Relaxed structures: Im-3m Na(110) on Fm-3m Ar(110)

6 cells of Na(110) on 4 of Ar(110), with [1-1-1] along [1-10]; the film is strained by +1.0% and +1.0% in the plane and −0.6% along its normal. The learned potential PET-MAD placed the film on the substrate, for up to three pairs of terminations. DFT then relaxed up to 6 Å on each side of the interface, with the rest of the substrate held and the rest of the film rigid, and the same atoms of each slab alone.

The interface (Ar40Na24), relaxed in r2SCAN+rVV10:
64
Lattice="7.3206 0 0 0 10.3529 0 0 0 43.2" pbc="T T F"
Ar 1.814 2.585 6.742
Ar 5.475 2.585 6.742
Ar 1.814 7.762 6.742
Ar 5.475 7.762 6.742
Ar 3.651 5.165 8.666
Ar 7.312 5.165 8.666
Ar 3.651 10.341 8.666
Ar 7.312 10.341 8.666
Ar 1.82 2.585 10.577
Ar 5.48 2.585 10.577
Ar 1.82 7.761 10.577
Ar 5.48 7.761 10.577
Ar 0 0 12.574
Ar 3.66 0 12.574
Ar 0 5.176 12.574
Ar 3.66 5.176 12.574
Ar 1.83 2.588 14.404
Ar 5.49 2.588 14.404
Ar 1.83 7.765 14.404
Ar 5.49 7.765 14.404
Ar 0 0 16.235
Ar 3.66 0 16.235
Ar 0 5.176 16.235
Ar 3.66 5.176 16.235
Ar 1.83 2.588 18.065
Ar 5.49 2.588 18.065
Ar 1.83 7.765 18.065
Ar 5.49 7.765 18.065
Ar 0.038 5.178 19.982
Ar 3.699 5.175 19.983
Ar 0.026 10.343 19.978
Ar 3.697 10.339 19.985
Ar 5.548 2.57 21.842
Ar 1.893 2.559 21.863
Ar 1.885 7.771 21.881
Ar 5.547 7.769 21.886
Ar 0.053 5.16 23.702
Ar 3.712 5.158 23.703
Ar 0.064 0.001 23.769
Ar 3.721 0.002 23.767
Na 2.862 1.88 27.747
Na 6.522 1.879 27.748
Na 0.424 5.324 27.74
Na 4.084 5.325 27.738
Na 1.641 8.771 27.761
Na 5.3 8.771 27.757
Na 4.071 0.148 30.549
Na 1.633 3.599 30.547
Na 5.293 3.6 30.546
Na 2.865 7.043 30.55
Na 6.525 7.046 30.549
Na 0.41 0.149 30.55
Na 2.854 1.872 33.509
Na 6.515 1.872 33.509
Na 0.414 5.323 33.509
Na 4.074 5.323 33.509
Na 1.634 8.774 33.509
Na 5.295 8.774 33.509
Na 0.414 0.15 36.446
Na 4.075 0.15 36.446
Na 1.634 3.601 36.446
Na 5.295 3.601 36.446
Na 2.854 7.052 36.446
Na 6.515 7.052 36.446

The strained slab of Im-3m Na(110) alone (Na24), relaxed in r2SCAN+rVV10:
24
Lattice="7.3206 0 0 0 10.3529 0 0 0 22.4" pbc="T T F"
Na 2.877 1.893 6.807
Na 6.537 1.876 6.809
Na 0.43 5.331 6.861
Na 4.107 5.335 6.861
Na 1.652 8.785 6.863
Na 5.317 8.785 6.876
Na 0.443 0.162 9.702
Na 4.099 0.162 9.715
Na 1.661 3.603 9.724
Na 5.317 3.598 9.72
Na 2.867 7.067 9.723
Na 6.523 7.061 9.741
Na 2.854 1.876 12.656
Na 6.514 1.876 12.656
Na 0.414 5.327 12.656
Na 4.074 5.327 12.656
Na 1.634 8.778 12.656
Na 5.294 8.778 12.656
Na 0.414 0.155 15.592
Na 4.074 0.155 15.592
Na 1.634 3.606 15.592
Na 5.294 3.606 15.592
Na 2.854 7.057 15.592
Na 6.514 7.057 15.592
